Relaxed crystal structures

MnAl (P4/nmm), relaxed in r2SCAN:
{"group": "P4/nmm", "origin": 2, "cell": {"a": 3.15, "c": 5.704}, "sites": [["Mn", "2c", 0.25, 0.25, 0.1202], ["Al", "2c", 0.25, 0.25, 0.6394]]}

MoMn7Sb4 (P4mm), relaxed in r2SCAN:
{"group": "P4mm", "cell": {"a": 5.863, "c": 6.488}, "sites": [["Mo", "1a", 0, 0, 0.29], ["Mn", "1b", 0.5, 0.5, 0.3146], ["Mn", "2c", 0.5, 0, 0.7419], ["Mn", "4d", 0.2453, 0.2453, 0.0294], ["Sb", "2c", 0.5, 0, 0.3162], ["Sb", "1a", 0, 0, 0.7336], ["Sb", "1b", 0.5, 0.5, 0.7498]]}

Mn2ZnAl (P4/mmm), relaxed in r2SCAN:
{"group": "P4/mmm", "cell": {"a": 2.775, "c": 7.194}, "sites": [["Al", "1a", 0, 0, 0], ["Zn", "1b", 0, 0, 0.5], ["Mn", "2h", 0.5, 0.5, 0.2496]]}

Mn2AgAl (P4/mmm), relaxed in r2SCAN:
{"group": "P4/mmm", "cell": {"a": 2.767, "c": 8.058}, "sites": [["Al", "1a", 0, 0, 0], ["Ag", "1b", 0, 0, 0.5], ["Mn", "2h", 0.5, 0.5, 0.2395]]}

Mn2PtAg (P4/mmm), relaxed in r2SCAN:
{"group": "P4/mmm", "cell": {"a": 2.826, "c": 7.769}, "sites": [["Pt", "1a", 0, 0, 0], ["Ag", "1b", 0, 0, 0.5], ["Mn", "2h", 0.5, 0.5, 0.2341]]}

Mn2RhAg (P4/mmm), relaxed in r2SCAN:
{"group": "P4/mmm", "cell": {"a": 2.885, "c": 7.257}, "sites": [["Rh", "1a", 0, 0, 0], ["Ag", "1b", 0, 0, 0.5], ["Mn", "2h", 0.5, 0.5, 0.2263]]}

Mn2RuAg (P4/mmm), relaxed in r2SCAN:
{"group": "P4/mmm", "cell": {"a": 2.839, "c": 7.385}, "sites": [["Ru", "1a", 0, 0, 0], ["Ag", "1b", 0, 0, 0.5], ["Mn", "2h", 0.5, 0.5, 0.2264]]}

Mn2IrAg (P4/mmm), relaxed in revTPSS:
{"group": "P4/mmm", "cell": {"a": 2.74, "c": 7.573}, "sites": [["Ir", "1a", 0, 0, 0], ["Ag", "1b", 0, 0, 0.5], ["Mn", "2h", 0.5, 0.5, 0.2324]]}

Mn2RuCu (P4/mmm), relaxed in r2SCAN:
{"group": "P4/mmm", "cell": {"a": 3.044, "c": 5.692}, "sites": [["Ru", "1a", 0, 0, 0], ["Cu", "1b", 0, 0, 0.5], ["Mn", "2h", 0.5, 0.5, 0.2549]]}

Mn2RuAg (P4/nmm), relaxed in r2SCAN:
{"group": "P4/nmm", "origin": 2, "cell": {"a": 2.837, "c": 14.728}, "sites": [["Mn", "2c", 0.25, 0.25, 0.0642], ["Ru", "2c", 0.25, 0.25, 0.8233], ["Mn", "2c", 0.25, 0.25, 0.2903], ["Ag", "2c", 0.25, 0.25, 0.5724]]}

Mn2RuAg (I4/mmm), relaxed in r2SCAN:
{"group": "I4/mmm", "cell": {"a": 4.011, "c": 7.327}, "sites": [["Mn", "4d", 0, 0.5, 0.25], ["Ru", "2a", 0, 0, 0], ["Ag", "2b", 0, 0, 0.5]]}
